Relaxed point defects in LiAgB2S4 (I-4)

Each is one defect in a periodic cell, named by the atoms that it adds and removes. Nearby atoms may have rearranged, and its site needn't be the most stable one. Unless it was free, the lattice is the bulk crystal's, which may come from another functional.

P in place of one S atom (Ag6B12Li6PS23, charge +1), loosely relaxed in r2SCAN:
48
Lattice="-2.7158 -8.1475 4.2089 -8.1475 2.7158 4.2089 -8.1475 -2.7158 -4.2089" pbc="T T T"
Li -8.232 -2.737 -4.123
B -10.881 -2.666 -2.06
B -5.532 -2.668 -2.106
S -6.846 -3.641 -1.09
S -9.563 -7.205 -1.045
S -9.522 -1.784 -1.038
S -4.285 -1.665 -0.991
S -12.199 -3.561 -0.942
B -8.165 -8.132 -0.018
Li -10.896 -5.44 0.01
B -8.203 -2.777 -0.047
B -13.544 -2.631 0.043
Li -5.543 0.14 0.257
B -3.425 -2.468 0.444
S -3.649 -4.247 0.82
S -9.105 -9.528 0.954
S -12.659 -6.761 1.009
S -7.221 -6.792 1.019
S -9.084 -4.197 0.951
S -14.445 -4.05 1.046
S -2.021 -1.423 1.089
S -12.638 -1.257 1.101
P -7.333 -1.611 1.312
Ag -5.262 -2.77 2.002
Ag -16.35 -2.73 1.954
B -7.859 0.193 1.974
Ag -10.814 -8.101 2.113
B -13.549 -5.413 2.103
B -8.122 -5.446 2.079
Ag -10.825 -2.684 2.073
S -8.84 -1.24 2.76
S -4.043 -6.37 3.212
S -14.893 -6.309 3.203
S -9.446 -6.328 3.219
S -12.214 -4.504 3.158
S -6.781 -4.518 3.16
S -6.738 1.067 3.231
Li -13.709 -2.785 4.023
Li -13.556 -8.132 4.213
B -10.845 -5.405 4.182
B -5.424 -5.44 4.204
Li -7.974 -2.811 4.393
S -11.701 -6.802 5.2
S -6.337 -6.81 5.232
S -9.941 -4.004 5.203
Ag -13.529 -5.483 6.3
Ag -8.088 -5.338 6.283
B -10.856 -2.755 6.347

P in place of one S atom (Ag6B12Li6PS23, charge +3), loosely relaxed in r2SCAN:
48
Lattice="-2.7158 -8.1475 4.2089 -8.1475 2.7158 4.2089 -8.1475 -2.7158 -4.2089" pbc="T T T"
Li -8.208 -2.733 -4.06
B -10.861 -2.656 -2.057
B -5.501 -2.688 -2.056
S -6.815 -3.686 -1.077
S -9.469 -1.775 -1.055
S -9.533 -7.244 -1.033
S -12.214 -3.531 -0.958
S -4.266 -1.699 -0.928
Li -10.867 -5.437 -0.095
B -8.172 -2.823 -0.073
B -13.562 -2.608 0.055
B -3.348 -2.509 0.455
S -12.674 -6.684 0.93
S -9.085 -4.207 0.922
S -3.694 -4.23 0.921
S -9.046 -9.541 0.993
S -7.202 -6.801 1.037
S -14.463 -4.039 1.031
S -1.981 -1.428 1.111
S -12.62 -1.247 1.092
P -7.362 -1.587 1.313
Ag -10.862 -8.089 1.9
Ag -10.855 -2.743 1.93
Ag -16.35 -2.761 1.978
B -7.885 0.23 2.019
B -8.157 -5.473 2.055
B -13.554 -5.391 2.11
Ag -5.372 -2.73 2.166
S -8.875 -1.263 2.701
S -12.22 -4.479 3.143
S -9.504 -6.351 3.156
S -14.866 -6.317 3.198
S -6.842 -4.54 3.172
S -4.027 -6.382 3.251
S -6.757 1.083 3.257
Li -13.68 -2.797 4.088
Li -13.533 -8.127 4.181
B -16.261 -5.435 4.201
B -10.867 -5.394 4.18
B -5.422 -5.435 4.205
Li -8.202 -7.949 4.382
Li -8.007 -2.818 4.433
S -11.719 -6.794 5.224
S -9.951 -4.005 5.186
S -6.326 -6.769 5.267
Ag -13.537 -5.472 6.348
Ag -8.125 -5.329 6.272
B -10.85 -2.771 6.361

P in place of one S atom (Ag6B12Li6PS23, charge +2, atomic moments summing to 0.7 μB), loosely relaxed in r2SCAN:
48
Lattice="-2.7158 -8.1475 4.2089 -8.1475 2.7158 4.2089 -8.1475 -2.7158 -4.2089" pbc="T T T"
Li -8.223 -2.728 -4.107
B -10.868 -2.666 -2.064
B -5.525 -2.684 -2.084
S -6.838 -3.672 -1.079
S -9.552 -7.226 -1.038
S -12.215 -3.552 -0.966
S -9.506 -1.791 -1.028
S -4.298 -1.684 -0.947
B -8.199 -2.822 -0.052
Li -10.887 -5.445 -0.039
B -13.549 -2.63 0.055
B -3.383 -2.489 0.447
S -3.663 -4.244 0.853
S -9.088 -9.541 0.976
S -7.225 -6.798 1.026
S -12.658 -6.732 0.977
S -9.105 -4.206 0.958
S -14.452 -4.051 1.043
S -1.996 -1.427 1.092
S -12.621 -1.259 1.098
P -7.366 -1.598 1.308
Ag -16.356 -2.753 1.959
Ag -10.843 -2.705 2.05
B -7.873 0.216 2.021
Ag -10.848 -8.11 2.055
B -8.144 -5.462 2.074
B -13.551 -5.41 2.106
Ag -5.314 -2.749 2.067
S -8.844 -1.261 2.744
S -4.042 -6.378 3.214
S -14.881 -6.318 3.207
S -9.466 -6.347 3.205
S -12.217 -4.505 3.162
S -6.802 -4.529 3.157
S -6.739 1.074 3.253
Li -13.702 -2.799 4.054
Li -13.547 -8.13 4.2
B -16.3 -5.432 4.199
B -10.85 -5.407 4.19
B -5.415 -5.435 4.202
Li -7.978 -2.833 4.424
Li -8.243 -7.976 4.472
S -11.707 -6.802 5.228
S -9.944 -4.01 5.198
S -6.326 -6.785 5.251
Ag -13.553 -5.484 6.316
Ag -8.099 -5.333 6.285
B -10.85 -2.766 6.354

P in place of one S atom (Ag13B26Li13PS51, charge -1), relaxed in r2SCAN:
104
Lattice="-10.8633 5.4316 0 -8.1475 -8.1475 -4.2089 -2.7158 2.7158 12.6266" pbc="T T T"
S -15.371 -4.051 -3.212
S -17.197 -1.39 -3.206
B -16.291 -2.733 -2.115
B -10.855 -2.717 -2.099
Ag -13.564 0.014 -2.122
Ag -8.1 -5.486 -2.008
S -14.938 -1.817 -1.061
S -12.179 -3.631 -0.999
S -6.758 -3.594 -1.025
S -9.532 -1.777 -1.029
S -4.095 -1.8 -1.026
S -12.181 1.804 -1.025
Li -16.281 -0.012 -0.079
Li -10.812 -5.435 0.015
B -13.584 -2.719 -0.001
B -8.151 -2.69 0
Li -10.869 -0.001 0.005
Li -5.436 -0.002 -0.024
B -13.581 2.71 -0.005
B -8.141 2.717 -0.013
Li -10.868 5.428 0.036
S -14.509 -4.077 1.043
S -9.054 -4.054 1.024
P -18.055 -1.29 0.962
S -12.672 -1.324 1.013
S -7.223 -1.307 1.016
S -14.501 1.32 1.003
S -9.056 1.327 0.996
S -3.652 1.322 0.993
S -12.688 4.096 1.014
Ag -16.355 -2.598 2.037
B -8.111 -5.435 2.082
Ag -10.871 -2.711 2.091
Ag -5.448 -2.747 2.102
B -13.582 0.004 2.11
B -8.141 0.015 2.102
B -2.745 0 2.097
Ag -10.865 2.713 2.079
Ag -5.42 2.726 2.105
S -9.485 4.506 3.143
S -9.494 -6.298 3.182
S -12.262 -4.501 3.201
S -14.876 -0.896 3.233
S -9.472 -0.904 3.187
S -4.076 -0.915 3.178
S -17.69 0.934 3.238
S -12.241 0.922 3.183
S -6.828 0.936 3.203
S -1.425 0.879 3.188
B -10.872 -5.42 4.211
Li -13.584 -2.711 4.21
Li -8.15 -2.711 4.219
B -16.288 0.019 4.212
B -10.858 0.005 4.206
B -5.436 0.015 4.211
Li -13.582 2.723 4.197
Li -8.166 2.757 4.22
B -10.839 5.452 4.225
S -9.956 -4.036 5.238
S -17.199 -1.385 5.221
S -11.773 -1.388 5.221
S -6.344 -1.375 5.231
S -15.37 1.397 5.244
S -9.943 1.376 5.228
S -4.511 1.397 5.226
S -11.773 4.004 5.202
B -16.289 -2.708 6.307
B -10.861 -2.707 6.324
Ag -19.001 0.003 6.299
Ag -13.556 0.006 6.318
Ag -8.14 0.01 6.317
B -16.284 2.731 6.316
B -10.858 2.713 6.312
B -5.43 2.731 6.311
Ag -13.529 5.443 6.293
S -12.185 -3.62 7.417
S -14.957 -1.794 7.401
S -9.536 -1.791 7.41
S -17.618 1.816 7.398
S -12.174 1.798 7.42
S -6.744 1.809 7.407
S -14.951 3.643 7.398
S -9.504 3.622 7.372
Li -10.822 5.481 8.255
B -13.579 -2.712 8.431
B -8.146 -2.71 8.418
Li -16.293 0.008 8.413
Li -5.424 0.002 8.416
B -13.564 2.724 8.417
B -8.142 2.723 8.406
Li -10.867 -0.009 8.462
S -7.233 -1.322 9.435
S -14.481 1.327 9.425
S -9.049 1.339 9.422
S -3.638 1.337 9.438
S -12.648 4.129 9.41
S -7.227 4.109 9.431
S -12.654 -1.354 9.475
B -8.149 0.017 10.519
Ag -10.854 2.731 10.495
Ag -5.426 2.736 10.525
B -13.571 5.443 10.511
S -9.469 4.522 11.598
S -12.249 6.354 11.606

P in place of one S atom (Ag13B26Li13PS51, atomic moments summing to 0.6 μB), relaxed in r2SCAN:
104
Lattice="-10.8633 5.4316 0 -8.1475 -8.1475 -4.2089 -2.7158 2.7158 12.6266" pbc="T T T"
S -15.386 -4.059 -3.205
S -17.213 -1.393 -3.194
B -16.301 -2.737 -2.115
B -10.855 -2.729 -2.098
Ag -13.569 0.004 -2.131
Ag -8.122 -5.484 -1.988
S -14.945 -1.825 -1.057
S -12.183 -3.641 -1.005
S -6.76 -3.598 -1.037
S -9.54 -1.8 -1.009
S -4.108 -1.786 -1.032
S -12.201 1.802 -1.022
Li -16.235 0.013 -0.106
Li -10.857 -5.44 0.025
B -13.577 -2.722 -0.01
B -8.148 -2.706 0.005
Li -10.874 0 -0.006
Li -5.444 -0.002 -0.001
B -13.59 2.722 -0.014
B -8.151 2.707 -0.009
Li -10.87 5.424 0.01
S -14.496 -4.097 1.025
S -9.051 -4.101 1.016
P -18.089 -1.276 0.958
S -12.673 -1.33 1.008
S -7.231 -1.329 1.025
S -14.505 1.331 0.996
S -9.063 1.315 1.001
S -3.649 1.324 1.007
S -12.684 4.098 1.012
Ag -16.355 -2.645 1.986
B -8.141 -5.437 2.139
Ag -5.448 -2.752 2.108
Ag -10.86 -2.72 2.089
B -13.595 -0.001 2.085
B -8.151 -0.002 2.104
B -2.744 -0.007 2.092
Ag -10.875 2.695 2.082
Ag -5.435 2.718 2.102
S -9.492 -6.334 3.208
S -12.255 -4.513 3.193
S -14.937 -0.906 3.168
S -9.483 -0.916 3.19
S -4.071 -0.92 3.18
S -12.27 0.905 3.183
S -6.829 0.917 3.196
S -1.43 0.887 3.207
S -9.492 4.498 3.165
S -17.711 0.939 3.254
B -10.877 -5.432 4.223
Li -13.583 -2.703 4.183
B -16.312 0.016 4.219
B -10.875 -0.004 4.203
B -5.441 0 4.21
Li -13.603 2.71 4.188
Li -8.159 2.718 4.199
B -10.883 5.421 4.212
Li -8.167 -2.701 4.253
S -9.965 -4.048 5.243
S -17.208 -1.386 5.231
S -11.787 -1.392 5.22
S -6.346 -1.385 5.237
S -15.375 1.38 5.241
S -9.958 1.382 5.217
S -4.522 1.383 5.229
S -11.803 4.013 5.202
B -16.291 -2.71 6.314
B -10.875 -2.716 6.322
Ag -19.013 0.003 6.318
Ag -13.564 0.004 6.323
Ag -8.157 0.003 6.309
B -16.294 2.714 6.32
B -10.877 2.72 6.293
B -5.432 2.716 6.314
Ag -13.564 5.434 6.314
S -9.531 3.668 7.35
S -12.195 -3.63 7.414
S -14.962 -1.799 7.409
S -9.545 -1.8 7.405
S -17.626 1.805 7.41
S -12.173 1.803 7.416
S -6.766 1.814 7.394
S -14.962 3.627 7.403
B -13.579 -2.718 8.431
B -8.158 -2.714 8.419
Li -16.301 -0.004 8.423
Li -10.87 -0.012 8.442
Li -5.438 -0.002 8.404
B -13.576 2.711 8.419
B -8.144 2.748 8.393
Li -10.879 5.444 8.423
S -7.244 -1.321 9.431
S -14.482 1.31 9.427
S -3.647 1.325 9.437
S -9.064 1.356 9.402
S -12.67 4.1 9.44
S -7.229 4.122 9.416
S -12.649 -1.357 9.469
B -8.151 0.027 10.5
Ag -10.863 2.71 10.517
Ag -5.436 2.735 10.513
B -13.588 5.433 10.522
S -9.474 4.514 11.601
S -12.257 6.342 11.608
